Relaxed surfaces of SiFe6Co (R3m)

Miller indices refer to the conventional cell with roughly a = 4.0 Å, c = 19.6 Å. A slab's termination, or an adsorbate's site, needn't be the most stable one. Unless it was free, the lattice is the bulk crystal's, which may come from another functional.

A (12-35) slab (9 Co, 54 Fe and 9 Si atoms, net moment 156.9 μB), relaxed in r2SCAN with the first 28 atoms held:
72
Lattice="6.9784 0 0 1.1397 10.4905 0 0 0 25.1325" pbc="T T F"
Fe 3.494 4.928 10.467
Fe 2.344 2.778 10.625
Fe 1.215 0.626 10.789
Fe 1.129 8.975 10.921
Co 7.006 6.821 11.095
Si 5.845 4.672 11.248
Fe 4.66 2.526 11.394
Fe 3.57 0.37 11.571
Fe 3.494 8.718 11.707
Fe 2.344 6.569 11.864
Fe 1.215 4.417 12.029
Fe 6.968 2.276 12.161
Co 5.866 0.121 12.334
Si 5.845 8.463 12.488
Fe 4.66 6.317 12.634
Fe 3.57 4.161 12.811
Fe 2.354 2.019 12.946
Fe 2.344 10.36 13.104
Fe 1.215 8.208 13.268
Fe 6.968 6.067 13.4
Co 5.866 3.912 13.574
Si 4.705 1.763 13.728
Fe 4.66 10.108 13.873
Fe 3.57 7.952 14.051
Fe 2.354 5.81 14.186
Fe 1.205 3.66 14.344
Fe 7.054 1.508 14.508
Fe 6.968 9.857 14.64
Fe 3.583 10.205 7.192
Fe 2.172 8.036 7.294
Fe 5.651 1.622 7.619
Co 1.099 5.822 7.58
Si 6.962 3.71 7.671
Fe 4.58 7.812 7.938
Fe 5.923 9.862 7.924
Fe 3.448 5.66 8.145
Fe 2.367 3.475 8.255
Fe 1.015 1.408 8.486
Co 1.191 9.745 8.618
Fe 5.798 5.508 8.806
Si 6.981 7.616 8.762
Fe 3.496 1.179 9.033
Fe 4.736 3.328 9.1
Fe 3.494 9.471 9.386
Fe 2.336 7.31 9.535
Fe 1.128 5.149 9.736
Co 6.984 3.017 9.913
Si 5.821 0.871 10.041
Fe 5.807 9.227 10.157
Fe 4.704 7.064 10.327
Co 5.864 7.706 14.812
Si 4.709 5.567 14.906
Fe 3.541 3.427 15.065
Fe 2.425 1.277 15.241
Fe 2.368 9.624 15.453
Fe 1.215 7.463 15.587
Fe 7.04 5.299 15.748
Fe 5.859 3.098 15.96
Co 4.705 0.955 16.081
Si 4.717 9.309 16.196
Fe 3.499 7.165 16.4
Fe 2.39 5.003 16.56
Fe 1.273 2.857 16.698
Fe 7.043 0.766 16.834
Fe 7.06 9.116 17.044
Co 4.728 4.869 17.097
Fe 5.865 6.967 17.082
Si 3.678 2.78 17.307
Fe 2.507 0.666 17.509
Fe 2.481 8.937 17.695
Fe 1.239 6.77 17.864
Fe 6.921 4.605 17.951
